Relaxed surfaces of Ca7Sn3O2 (Cmmm)

Miller indices refer to the conventional cell with roughly a = 4.9 Å, b = 24.7 Å, c = 4.8 Å. A slab's termination, or an adsorbate's site, needn't be the most stable one. Unless it was free, the lattice is the bulk crystal's, which may come from another functional.

A (010) slab (7 Ca, 2 O and 3 Sn atoms), relaxed in r2SCAN with the first 2 atoms held:
12
Lattice="4.7539 0 0 0 4.8353 0 0 0 24.7837" pbc="T T F"
Ca 0 0 12.392
Sn 2.377 2.418 12.392
Ca 0 0 7.475
Sn 2.377 2.418 7.768
O 0 0 9.992
Ca 2.377 0 9.97
Ca 0 2.418 9.981
O 0 0 14.792
Ca 2.377 0 14.814
Ca 0 2.418 14.803
Sn 2.377 2.418 17.015
Ca 0 0 17.309
